Relaxed structures: amorphous Al0.7In0.3O1.5 on GaN

The learned potential PET-MAD made the insulator by melting and quenching. DFT then relaxed each cell, the stacks only partly.

A periodic stack with two interfaces, and hydrogen caps where the channel is cut (Al35Ga120H18In15N120O84), relaxed in r2SCAN:
392
Lattice="9.5674 5.5237 0 -9.5674 5.5237 0 0 0 45.961" pbc="T T T"
Ga 1.585 2.792 0.037
Ga 4.764 2.815 0.02
Ga -6.394 5.557 0.028
Ga 4.746 8.285 0.023
Ga -1.593 2.818 0.113
Ga 6.362 5.533 0.119
N 3.175 1.875 0.644
N -4.802 4.614 0.647
N 1.603 4.636 0.628
N 7.985 4.61 0.624
N -1.624 4.662 0.622
N -3.217 7.374 0.603
N 0.018 7.384 0.615
N 1.579 10.116 0.568
N 0.001 1.839 0.654
N -3.194 1.879 0.651
N 4.777 4.629 0.692
N 3.182 7.362 0.671
Ga 0.005 1.834 2.602
Ga 3.189 1.847 2.6
Ga -3.195 1.851 2.612
Ga -4.781 4.606 2.587
Ga -1.601 4.622 2.587
Ga 1.598 4.613 2.583
Ga 4.776 4.606 2.619
Ga -3.193 7.363 2.568
Ga 0.007 7.368 2.57
Ga 3.184 7.364 2.595
Ga -1.586 10.124 2.585
Ga 1.589 10.119 2.561
N 0 0 3.237
N -4.784 2.762 3.237
N -1.595 2.762 3.237
N 1.595 2.762 3.237
N 4.784 2.762 3.237
N -6.378 5.524 3.237
N -3.189 5.524 3.237
N 0 5.524 3.237
N 3.189 5.524 3.237
N 6.378 5.524 3.237
N -1.595 8.286 3.237
N 1.595 8.286 3.237
Ga 0 0 5.194
Ga -4.784 2.762 5.194
Ga -1.595 2.762 5.194
Ga 1.595 2.762 5.194
Ga 4.784 2.762 5.194
Ga -6.378 5.524 5.194
Ga -3.189 5.524 5.194
Ga 0 5.524 5.194
Ga 3.189 5.524 5.194
Ga 6.378 5.524 5.194
Ga -1.595 8.286 5.194
Ga 1.595 8.286 5.194
N -3.189 1.841 5.835
N 0 1.841 5.835
N 3.189 1.841 5.835
N -7.973 4.603 5.835
N -4.784 4.603 5.835
N -1.595 4.603 5.835
N 1.595 4.603 5.835
N 4.784 4.603 5.835
N 7.973 4.603 5.835
N -3.189 7.365 5.835
N 0 7.365 5.835
N 3.189 7.365 5.835
Ga -3.189 1.841 7.792
Ga 0 1.841 7.792
Ga 3.189 1.841 7.792
Ga -7.973 4.603 7.792
Ga -4.784 4.603 7.792
Ga -1.595 4.603 7.792
Ga 1.595 4.603 7.792
Ga 4.784 4.603 7.792
Ga 7.973 4.603 7.792
Ga -3.189 7.365 7.792
Ga 0 7.365 7.792
Ga 3.189 7.365 7.792
N 0 0 8.432
N -4.784 2.762 8.432
N -1.595 2.762 8.432
N 1.595 2.762 8.432
N 4.784 2.762 8.432
N -6.378 5.524 8.432
N -3.189 5.524 8.432
N 0 5.524 8.432
N 3.189 5.524 8.432
N 6.378 5.524 8.432
N -1.595 8.286 8.432
N 1.595 8.286 8.432
Ga 0 0 10.389
Ga -4.784 2.762 10.389
Ga -1.595 2.762 10.389
Ga 1.595 2.762 10.389
Ga 4.784 2.762 10.389
Ga -6.378 5.524 10.389
Ga -3.189 5.524 10.389
Ga 0 5.524 10.389
Ga 3.189 5.524 10.389
Ga 6.378 5.524 10.389
Ga -1.595 8.286 10.389
Ga 1.595 8.286 10.389
N -3.189 1.841 11.029
N 0 1.841 11.029
N 3.189 1.841 11.029
N -7.973 4.603 11.029
N -4.784 4.603 11.029
N -1.595 4.603 11.029
N 1.595 4.603 11.029
N 4.784 4.603 11.029
N 7.973 4.603 11.029
N -3.189 7.365 11.029
N 0 7.365 11.029
N 3.189 7.365 11.029
H -3.189 1.841 12.049
H 0 1.841 12.049
H 3.189 1.841 12.049
H -7.973 4.603 12.049
H -1.595 4.603 12.049
H 4.784 4.603 12.049
H -3.189 7.365 12.049
H 0 7.365 12.049
H 3.189 7.365 12.049
H -3.189 1.841 16.009
H 0 1.841 16.009
H 3.189 1.841 16.009
H -7.973 4.603 16.009
H -1.595 4.603 16.009
H 4.784 4.603 16.009
H -3.189 7.365 16.009
H 0 7.365 16.009
H 3.189 7.365 16.009
N -3.189 1.841 17.029
N 0 1.841 17.029
N 3.189 1.841 17.029
N -7.973 4.603 17.029
N -4.784 4.603 17.029
N -1.595 4.603 17.029
N 1.595 4.603 17.029
N 4.784 4.603 17.029
N 7.973 4.603 17.029
N -3.189 7.365 17.029
N 0 7.365 17.029
N 3.189 7.365 17.029
Ga 0 0 17.669
Ga -4.784 2.762 17.669
Ga -1.595 2.762 17.669
Ga 1.595 2.762 17.669
Ga 4.784 2.762 17.669
Ga -6.378 5.524 17.669
Ga -3.189 5.524 17.669
Ga 0 5.524 17.669
Ga 3.189 5.524 17.669
Ga 6.378 5.524 17.669
Ga -1.595 8.286 17.669
Ga 1.595 8.286 17.669
N 0 0 19.626
N -4.784 2.762 19.626
N -1.595 2.762 19.626
N 1.595 2.762 19.626
N 4.784 2.762 19.626
N -6.378 5.524 19.626
N -3.189 5.524 19.626
N 0 5.524 19.626
N 3.189 5.524 19.626
N 6.378 5.524 19.626
N -1.595 8.286 19.626
N 1.595 8.286 19.626
Ga -3.189 1.841 20.266
Ga 0 1.841 20.266
Ga 3.189 1.841 20.266
Ga -7.973 4.603 20.266
Ga -4.784 4.603 20.266
Ga -1.595 4.603 20.266
Ga 1.595 4.603 20.266
Ga 4.784 4.603 20.266
Ga 7.973 4.603 20.266
Ga -3.189 7.365 20.266
Ga 0 7.365 20.266
Ga 3.189 7.365 20.266
N -3.189 1.841 22.223
N 0 1.841 22.223
N 3.189 1.841 22.223
N -7.973 4.603 22.223
N -4.784 4.603 22.223
N -1.595 4.603 22.223
N 1.595 4.603 22.223
N 4.784 4.603 22.223
N 7.973 4.603 22.223
N -3.189 7.365 22.223
N 0 7.365 22.223
N 3.189 7.365 22.223
Ga 0 0 22.863
Ga -4.784 2.762 22.863
Ga -1.595 2.762 22.863
Ga 1.595 2.762 22.863
Ga 4.784 2.762 22.863
Ga -6.378 5.524 22.863
Ga -3.189 5.524 22.863
Ga 0 5.524 22.863
Ga 3.189 5.524 22.863
Ga 6.378 5.524 22.863
Ga -1.595 8.286 22.863
Ga 1.595 8.286 22.863
N 0 0 24.82
N -4.784 2.762 24.82
N -1.595 2.762 24.82
N 1.595 2.762 24.82
N 4.784 2.762 24.82
N -6.378 5.524 24.82
N -3.189 5.524 24.82
N 0 5.524 24.82
N 3.189 5.524 24.82
N 6.378 5.524 24.82
N -1.595 8.286 24.82
N 1.595 8.286 24.82
Ga -3.19 7.359 25.442
Ga 0.008 7.363 25.437
Ga 0.002 1.847 25.511
Ga 3.186 1.846 25.477
Ga -4.775 4.612 25.477
Ga -1.599 4.595 25.483
Ga 1.598 4.587 25.473
Ga 4.792 4.606 25.472
Ga 7.965 4.623 25.501
Ga 3.189 7.358 25.468
Ga 6.374 7.359 25.476
Ga 1.591 10.12 25.468
N 1.601 4.541 27.416
N -4.745 4.633 27.437
N 4.803 4.58 27.41
N -3.164 7.348 27.368
N 0.028 7.336 27.368
N 3.194 7.322 27.423
N -6.367 7.364 27.425
N 6.342 7.358 27.408
N 1.599 10.083 27.41
N -0.004 1.845 27.495
N -1.591 4.569 27.455
N 7.954 4.644 27.475
Ga -1.568 8.281 27.941
Ga -4.803 2.778 28.02
Ga -6.374 5.523 28.029
Ga 0.021 5.491 27.984
Ga 3.217 5.455 28.044
Ga 1.607 8.241 28.043
Ga -4.743 8.265 28.003
Ga -1.653 2.717 28.101
Ga -9.543 5.516 28.106
Ga -3.144 5.549 28.11
Ga 1.616 2.723 28.186
Ga 6.322 5.545 28.204
O -6.482 5.417 29.841
O -1.496 8.181 29.756
O -4.481 8.273 29.841
O -2.038 2.624 29.933
O -4.954 2.927 29.87
O 2.954 5.245 29.869
O -9.298 5.497 29.936
O 0.137 5.513 29.869
O -2.78 5.882 29.939
O 1.601 7.964 29.948
O 1.808 2.444 30.034
O 5.921 5.828 29.966
Al 1.66 6.25 30.511
Al -3.017 7.703 30.669
Al -6.051 4.029 30.846
Al 5.779 7.38 30.799
Al -1.36 5.368 30.855
In -0.051 9.204 30.922
Al -7.782 6.322 31.02
In 3.507 3.387 31.085
Al -1.072 2.255 31.382
O -7.613 4.513 31.818
O -2.333 9.19 31.808
O -0.99 3.961 31.905
O 0.268 1.367 32.124
O -4.889 4.479 32.078
O -0.977 6.589 32.087
O 7.139 6.774 32.066
O -6.323 7.018 32.086
O 1.963 6.038 32.227
O 4.625 4.745 32.349
Al 6.391 5.108 32.343
O -3.49 7.101 32.3
O 4.586 7.473 32.261
Al -4.882 6.137 32.764
Al 3.625 6.13 32.913
Al -1.76 7.924 33.024
O -0.115 8.923 33.042
In 0.218 5.124 33.21
Al 1.51 9.525 33.494
Al -4.997 3.436 33.624
In -0.722 0.737 33.897
O 7.014 5.139 34.12
O 2.87 8.672 34.095
O 1.612 4.049 34.236
O -4.793 5.299 34.343
O -8.484 5.369 34.59
O 3.712 6.117 34.661
O -2.367 7.904 34.697
O -3.865 2.569 34.803
O -0.098 6.355 34.846
O -0.649 2.489 35.135
Al 6.739 3.941 35.507
O -2.418 4.857 35.483
Al 0.986 3.173 35.578
In 1.866 6.197 35.669
Al -1.724 6.48 35.685
Al 5.25 6.497 35.724
Al -2.32 3.097 35.855
Al -4.319 5.295 36.07
Al -7.753 5.657 36.188
O 5.43 4.767 36.371
O 1.874 1.902 36.523
O -6.149 5.097 36.56
O 6.915 6.986 36.624
O -1.485 9.544 36.617
O 1.165 4.477 36.81
O -3.611 6.723 36.849
O 1.499 7.88 36.903
O 4.113 6.748 37.128
O -4.04 3.829 37.25
O -1.103 7.051 37.261
Al -0.081 8.649 37.308
In 3.433 8.709 37.389
O 0.67 10.552 37.361
In 8.325 5.873 37.566
O -1.331 3.553 37.697
Al 4.225 5.202 38.047
Al 2.574 2.308 38.144
O 3.834 3.486 38.242
Al 0.214 4.243 38.253
Al -2.585 6.927 38.258
Al -2.869 3.819 38.537
O 1.104 2.864 39.089
O -0.079 8.565 39.101
O -2.844 5.452 39.242
O 2.744 5.783 39.162
O -6.203 6.765 39.314
O 2.881 8.892 39.367
O 7.929 5.36 39.531
O 0.06 5.457 39.492
O -2.734 8.205 39.512
In 1.424 7.273 39.578
O 5.024 5.227 39.708
O -2.793 2.967 40.08
Al -1.328 9.226 40.116
In 4.815 2.929 40.169
In -6.154 5.078 40.396
In 6.451 6.488 40.572
Al 1.307 2.836 40.838
In -1.48 4.888 40.759
Al 3.369 5.527 40.802
O 2.868 3.719 41.276
O 1.382 1.16 41.646
O -0.302 9.421 41.641
O 2.119 6.75 41.69
O -0.019 3.623 41.755
O -1.517 6.633 41.83
O -4.946 6.834 41.759
O -1.534 0.939 41.973
O -5.673 3.937 41.976
O 5.863 3.85 41.986
O 4.604 6.269 42.017
Al 0.021 0.035 42.169
In 0.109 7.372 42.909
In -3.186 7.462 42.884
In 3.08 1.989 43.032
Al 3.325 7.308 43.095
Al 5.033 4.869 43.252
Al 0.014 3.696 43.501
Al -5.063 4.588 43.455
Al -1.779 1.08 43.657
O -0.253 0.176 44.022
O -3.591 5.495 44.018
O 1.78 7.951 44.039
O 1.477 2.869 44.126
O 4.671 3.117 44.135
O -0.006 5.348 44.096
O -6.324 5.68 44.147
O 3.583 5.707 44.124
O -1.558 8.058 44.131
O -1.411 2.745 44.185
O 6.389 5.692 44.209
O 4.483 8.436 44.158
Ga -9.561 5.526 45.889
Ga -3.239 5.539 45.863
Ga 3.206 5.547 45.924
Ga 0 5.557 45.934
Ga -1.596 8.28 45.932
Ga 1.629 8.255 45.878

A periodic stack with two interfaces, and hydrogen caps where the channel is cut (Al35Ga120H18In15N120O84), relaxed in r2SCAN:
392
Lattice="9.5674 5.5237 0 -9.5674 5.5237 0 0 0 46.5189" pbc="T T T"
Ga 4.769 2.842 0.097
Ga 6.312 5.541 0.086
Ga 3.109 5.588 0.104
Ga -1.589 8.245 0.061
Ga 1.623 8.308 0.113
N -1.65 4.628 0.517
N 0 1.822 0.595
N -3.189 1.874 0.644
N 3.164 1.89 0.583
N 7.897 4.592 0.629
N -4.793 4.704 0.576
N -7.973 4.634 0.66
N 1.534 4.637 0.66
N 4.708 4.67 0.696
N 0.054 7.384 0.7
N 3.256 7.434 0.65
N -3.258 7.463 0.748
Ga -4.786 4.625 2.545
Ga -1.605 4.612 2.531
Ga 0.003 1.836 2.564
Ga 3.184 1.842 2.569
Ga -3.188 1.851 2.599
Ga -7.97 4.611 2.594
Ga 1.58 4.604 2.593
Ga 4.775 4.608 2.631
Ga -3.198 7.367 2.637
Ga 0.009 7.36 2.618
Ga 3.204 7.378 2.608
Ga -1.6 10.121 2.591
N 0 0 3.237
N -4.784 2.762 3.237
N -1.595 2.762 3.237
N 1.595 2.762 3.237
N 4.784 2.762 3.237
N -6.378 5.524 3.237
N -3.189 5.524 3.237
N 0 5.524 3.237
N 3.189 5.524 3.237
N 6.378 5.524 3.237
N -1.595 8.286 3.237
N 1.595 8.286 3.237
Ga 0 0 5.194
Ga -4.784 2.762 5.194
Ga -1.595 2.762 5.194
Ga 1.595 2.762 5.194
Ga 4.784 2.762 5.194
Ga -6.378 5.524 5.194
Ga -3.189 5.524 5.194
Ga 0 5.524 5.194
Ga 3.189 5.524 5.194
Ga 6.378 5.524 5.194
Ga -1.595 8.286 5.194
Ga 1.595 8.286 5.194
N -3.189 1.841 5.835
N 0 1.841 5.835
N 3.189 1.841 5.835
N -7.973 4.603 5.835
N -4.784 4.603 5.835
N -1.595 4.603 5.835
N 1.595 4.603 5.835
N 4.784 4.603 5.835
N 7.973 4.603 5.835
N -3.189 7.365 5.835
N 0 7.365 5.835
N 3.189 7.365 5.835
Ga -3.189 1.841 7.792
Ga 0 1.841 7.792
Ga 3.189 1.841 7.792
Ga -7.973 4.603 7.792
Ga -4.784 4.603 7.792
Ga -1.595 4.603 7.792
Ga 1.595 4.603 7.792
Ga 4.784 4.603 7.792
Ga 7.973 4.603 7.792
Ga -3.189 7.365 7.792
Ga 0 7.365 7.792
Ga 3.189 7.365 7.792
N 0 0 8.432
N -4.784 2.762 8.432
N -1.595 2.762 8.432
N 1.595 2.762 8.432
N 4.784 2.762 8.432
N -6.378 5.524 8.432
N -3.189 5.524 8.432
N 0 5.524 8.432
N 3.189 5.524 8.432
N 6.378 5.524 8.432
N -1.595 8.286 8.432
N 1.595 8.286 8.432
Ga 0 0 10.389
Ga -4.784 2.762 10.389
Ga -1.595 2.762 10.389
Ga 1.595 2.762 10.389
Ga 4.784 2.762 10.389
Ga -6.378 5.524 10.389
Ga -3.189 5.524 10.389
Ga 0 5.524 10.389
Ga 3.189 5.524 10.389
Ga 6.378 5.524 10.389
Ga -1.595 8.286 10.389
Ga 1.595 8.286 10.389
N -3.189 1.841 11.029
N 0 1.841 11.029
N 3.189 1.841 11.029
N -7.973 4.603 11.029
N -4.784 4.603 11.029
N -1.595 4.603 11.029
N 1.595 4.603 11.029
N 4.784 4.603 11.029
N 7.973 4.603 11.029
N -3.189 7.365 11.029
N 0 7.365 11.029
N 3.189 7.365 11.029
H -3.189 1.841 12.049
H 0 1.841 12.049
H 3.189 1.841 12.049
H -7.973 4.603 12.049
H -1.595 4.603 12.049
H 4.784 4.603 12.049
H -3.189 7.365 12.049
H 0 7.365 12.049
H 3.189 7.365 12.049
H -3.189 1.841 16.009
H 0 1.841 16.009
H 3.189 1.841 16.009
H -7.973 4.603 16.009
H -1.595 4.603 16.009
H 4.784 4.603 16.009
H -3.189 7.365 16.009
H 0 7.365 16.009
H 3.189 7.365 16.009
N -3.189 1.841 17.029
N 0 1.841 17.029
N 3.189 1.841 17.029
N -7.973 4.603 17.029
N -4.784 4.603 17.029
N -1.595 4.603 17.029
N 1.595 4.603 17.029
N 4.784 4.603 17.029
N 7.973 4.603 17.029
N -3.189 7.365 17.029
N 0 7.365 17.029
N 3.189 7.365 17.029
Ga 0 0 17.669
Ga -4.784 2.762 17.669
Ga -1.595 2.762 17.669
Ga 1.595 2.762 17.669
Ga 4.784 2.762 17.669
Ga -6.378 5.524 17.669
Ga -3.189 5.524 17.669
Ga 0 5.524 17.669
Ga 3.189 5.524 17.669
Ga 6.378 5.524 17.669
Ga -1.595 8.286 17.669
Ga 1.595 8.286 17.669
N 0 0 19.626
N -4.784 2.762 19.626
N -1.595 2.762 19.626
N 1.595 2.762 19.626
N 4.784 2.762 19.626
N -6.378 5.524 19.626
N -3.189 5.524 19.626
N 0 5.524 19.626
N 3.189 5.524 19.626
N 6.378 5.524 19.626
N -1.595 8.286 19.626
N 1.595 8.286 19.626
Ga -3.189 1.841 20.266
Ga 0 1.841 20.266
Ga 3.189 1.841 20.266
Ga -7.973 4.603 20.266
Ga -4.784 4.603 20.266
Ga -1.595 4.603 20.266
Ga 1.595 4.603 20.266
Ga 4.784 4.603 20.266
Ga 7.973 4.603 20.266
Ga -3.189 7.365 20.266
Ga 0 7.365 20.266
Ga 3.189 7.365 20.266
N -3.189 1.841 22.223
N 0 1.841 22.223
N 3.189 1.841 22.223
N -7.973 4.603 22.223
N -4.784 4.603 22.223
N -1.595 4.603 22.223
N 1.595 4.603 22.223
N 4.784 4.603 22.223
N 7.973 4.603 22.223
N -3.189 7.365 22.223
N 0 7.365 22.223
N 3.189 7.365 22.223
Ga 0 0 22.863
Ga -4.784 2.762 22.863
Ga -1.595 2.762 22.863
Ga 1.595 2.762 22.863
Ga 4.784 2.762 22.863
Ga -6.378 5.524 22.863
Ga -3.189 5.524 22.863
Ga 0 5.524 22.863
Ga 3.189 5.524 22.863
Ga 6.378 5.524 22.863
Ga -1.595 8.286 22.863
Ga 1.595 8.286 22.863
N 0 0 24.82
N -4.784 2.762 24.82
N -1.595 2.762 24.82
N 1.595 2.762 24.82
N 4.784 2.762 24.82
N -6.378 5.524 24.82
N -3.189 5.524 24.82
N 0 5.524 24.82
N 3.189 5.524 24.82
N 6.378 5.524 24.82
N -1.595 8.286 24.82
N 1.595 8.286 24.82
Ga 1.596 4.598 25.431
Ga -3.183 7.363 25.446
Ga 0.007 7.359 25.423
Ga 3.185 7.36 25.421
Ga -0.003 1.846 25.46
Ga -7.959 4.613 25.513
Ga -4.79 4.609 25.49
Ga -1.589 4.593 25.451
Ga 4.796 4.594 25.486
Ga 7.968 4.606 25.473
Ga -6.377 7.35 25.534
Ga 6.396 7.351 25.496
N 1.623 4.574 27.342
N 0.043 7.328 27.339
N 3.192 7.336 27.33
N 0.007 1.831 27.374
N -1.559 4.561 27.376
N -3.136 7.33 27.375
N -1.588 10.098 27.422
N 4.814 4.543 27.452
N -7.921 4.611 27.53
N -4.762 4.585 27.474
N 6.423 7.306 27.473
N -6.355 7.298 27.579
Ga 3.201 5.491 27.944
Ga -1.523 8.249 27.947
Ga -0.008 0.014 28.042
Ga -3.123 5.49 28.004
Ga 0.037 5.482 27.97
Ga 4.795 8.218 27.959
Ga 1.609 8.251 28.002
Ga -1.553 2.748 28.118
Ga 1.572 2.761 28.064
Ga -4.71 8.212 28.1
Ga 6.391 5.465 28.183
Ga -6.302 5.45 28.322
O 4.437 8.077 29.735
O -0.351 0.326 29.802
O 1.111 3.069 29.787
O 3.048 5.549 29.782
O -2.89 5.58 29.832
O 0.066 5.555 29.827
O 1.538 8.037 29.838
O -1.294 8.093 29.813
O -4.294 7.978 29.906
O -1.488 2.983 29.957
O 6.322 5.202 30.038
O -5.976 5.145 30.432
Al 2.966 7.154 30.56
Al -2.756 7.275 30.6
Al -0.104 1.933 30.809
Al 1.468 4.597 30.766
Al 0.132 7.183 30.754
Al -1.681 4.556 30.891
Al -4.91 3.726 31.049
In 4.932 4.15 31.165
In -1.42 10.175 31.152
O 2.91 3.804 31.534
O 1.231 1.248 31.681
O -1.542 6.272 31.667
O 1.573 6.394 31.687
Al -6.903 5.93 31.818
O -3.29 3.841 31.855
O -0.123 3.987 31.933
O 3.708 8.019 31.985
O -2.765 8.609 31.953
O -1.427 1.054 32.065
O -0.041 8.503 32.241
O -6.006 6.952 33.041
In 1.927 8.266 33.026
In -2.658 2.245 33.107
Al 3.154 3.152 33.1
O -6.984 4.713 33.144
O 4.617 4.166 33.418
In -1.48 7.369 33.376
Al 0.136 4.226 33.689
O 1.739 3.533 34.067
O 0.111 5.953 34.292
O -1.302 3.322 34.391
Al -6.514 5.862 34.47
O 5.55 6.782 34.545
Al 5.184 4.955 34.867
O -2.805 7.09 34.9
O 2.344 7.769 34.985
O -5.069 4.847 35.242
O -8.011 6.147 35.397
O 6.71 4.259 35.634
Al 0.97 6.793 35.642
O -5.672 7.236 35.579
In 4.466 8.29 35.617
Al -4.194 6.343 35.732
In 2.382 2.98 35.994
O 3.815 4.696 36.017
O -0.474 7.633 36.338
Al -2.25 8.081 36.346
In -1.312 3.006 36.455
O 0.588 3.739 36.574
Al -8.693 5.672 36.882
O -3.265 3.053 36.975
O 1.798 6.123 37.04
Al 7.101 5.076 37.196
O -3.396 6.857 37.241
O -0.929 0.656 37.282
Al 3.587 5.733 37.463
O 5.538 5.788 37.587
O 3.783 7.753 37.604
O 1.327 9.673 37.631
O -1.973 9.065 37.884
O 1.425 1.415 38.05
In 0.93 4.775 38.393
In -0.225 7.995 38.485
Al 2.649 8.854 38.495
In 5.74 7.513 38.729
O -0.716 3.273 38.802
O 2.997 4.688 38.89
Al -0.359 1.511 38.991
O -0.691 5.897 39.077
In -3.775 6.896 39.236
O -6.226 4.756 39.448
Al -7.2 6.3 39.436
O 1.701 7.723 39.406
O -1.988 1.291 39.732
O -5.827 7.386 39.692
O -3.241 4.908 39.898
Al -1.399 4.535 40.017
O 0.689 0.581 40.186
O 5.238 5.743 40.311
O 4.555 8.135 40.375
O -3.465 8.548 40.413
In 4.147 3.82 40.544
O -0.71 8.364 40.494
Al -4.824 4.323 40.636
Al 6.799 6.061 41.089
O -0.494 4.037 41.396
In 1.165 7.982 41.356
Al -2.072 8.694 41.495
Al 4.354 6.703 41.625
O 7.966 4.961 41.805
Al -9.416 5.601 41.824
O -4.81 4.746 42.263
O 4.307 4.899 42.38
O 2.76 7.019 42.356
O 6.068 7.086 42.362
O 1.226 9.843 42.358
O 0.683 1.483 42.704
O -5.846 7.526 42.741
O -2.643 7.611 42.807
O 0.167 7.027 42.859
In -0.257 3.489 43.385
O -2.112 4.835 43.485
Al 2.237 1.599 43.597
Al -1.306 6.433 43.648
Al -4.306 7.431 43.591
Al -3.861 4.587 43.673
Al 1.691 6.574 43.863
Al 4.484 4.814 44.105
Al 6.415 7.298 44.075
Al 1.362 9.817 44.127
O -1.575 2.309 44.637
O 1.573 2.882 44.627
O -4.218 3.094 44.638
O 0.333 5.406 44.575
O -7.062 5.614 44.608
O 3.064 5.652 44.738
O -4.198 6.009 44.691
O 1.786 8.197 44.748
O 4.959 3.233 44.759
O 5.877 5.772 44.758
O -0.15 10.306 44.793
O -1.718 6.973 45.253
Ga -6.422 5.583 46.444
Ga -0.052 5.587 46.421
Ga -3.181 5.762 46.366
Ga -1.584 2.75 46.496
Ga 1.565 2.825 46.473
Ga -4.732 2.875 46.512
Ga -0.054 11.001 46.466
